Relaxed surfaces of Sn3Ge (Pmma)

Miller indices refer to the conventional cell with roughly a = 4.5 Å, b = 4.5 Å, c = 12.6 Å. A slab's termination, or an adsorbate's site, needn't be the most stable one. Unless it was free, the lattice is the bulk crystal's, which may come from another functional.

A (001) slab (4 Ge and 12 Sn atoms), relaxed in r2SCAN:
16
Lattice="4.4856 0 0 0 8.9725 0 0 0 25.3264" pbc="T T F"
Sn 4.447 0.697 6.924
Sn 4.447 6.859 7.741
Ge 2.205 1.008 8.53
Ge 2.205 5.649 8.549
Sn 2.205 3.317 9.975
Sn 2.205 7.895 10.244
Sn 4.447 3.432 11.703
Sn 4.447 7.757 11.952
Sn 4.447 1.179 13.384
Sn 4.447 5.503 13.633
Sn 2.205 1.04 15.091
Sn 2.205 5.619 15.361
Ge 2.205 3.287 16.786
Ge 2.205 7.927 16.806
Sn 4.447 2.076 17.594
Sn 4.447 8.238 18.411

A (111) slab (8 Ge and 24 Sn atoms), relaxed in r2SCAN:
32
Lattice="6.344 0 0 3.1725 13.1368 0 0 0 26.2815" pbc="T T F"
Sn 2.724 5.448 7.422
Sn 4.711 11.811 7.575
Sn 4.41 3.042 7.991
Ge 3.597 0.508 8.484
Sn 7.052 3.896 8.884
Ge 5.131 9.666 9.117
Sn 3.821 7.261 9.618
Sn 8.873 12.241 9.563
Sn 2.213 1.96 10.349
Sn 7.216 10.188 10.702
Sn 5.592 5.367 10.86
Ge 0.731 0.148 11.601
Ge 2.41 8.255 11.72
Sn 3.948 3.377 12.087
Sn 5.571 11.511 12.672
Sn 7.203 6.432 12.925
Sn 5.483 1.343 13.356
Sn 3.943 9.401 13.609
Sn 2.393 4.398 14.194
Ge 7.104 12.657 14.562
Ge 5.61 7.627 14.68
Sn 0.749 2.409 15.421
Sn 8.642 10.724 15.58
Sn 4.128 5.816 15.933
Sn 2.521 0.515 16.663
Sn 6.985 8.671 16.719
Ge 4.383 11.246 17.164
Sn 5.634 3.879 17.397
Ge 2.744 7.267 17.798
Sn 1.931 4.733 18.29
Sn 4.802 9.102 18.706
Sn 3.618 2.328 18.859

A (110) slab (8 Ge and 24 Sn atoms), relaxed in r2SCAN:
32
Lattice="6.344 0 0 0 12.7481 0 0 0 25.3821" pbc="T T F"
Sn 3.104 5.049 6.794
Sn 0.966 9.586 6.885
Sn 3.145 11.493 7.817
Ge 1.164 3.445 7.961
Sn 2.241 7.387 8.37
Sn 5.067 4.07 8.72
Ge 5.472 10.482 8.751
Sn 2.343 1.211 8.939
Sn 0.911 5.561 10.113
Sn 3.989 8.738 10.171
Sn 0.763 11.9 10.338
Ge 4.083 2.399 10.56
Ge 2.377 10.248 11.747
Sn 5.571 7.093 11.825
Sn 2.374 3.916 11.975
Sn 5.67 0.9 12.075
Sn 3.843 11.848 13.307
Sn 0.795 8.832 13.407
Ge 0.793 2.5 13.635
Sn 3.943 5.655 13.557
Ge 5.431 10.349 14.822
Sn 2.407 0.849 15.044
Sn 5.525 4.01 15.211
Sn 2.259 7.187 15.27
Sn 0.827 11.537 16.443
Ge 4.042 2.266 16.631
Sn 4.447 8.678 16.662
Sn 0.929 5.361 17.012
Ge 2.006 9.303 17.421
Sn 0.025 1.255 17.565
Sn 2.204 3.162 18.497
Sn 0.066 7.699 18.588
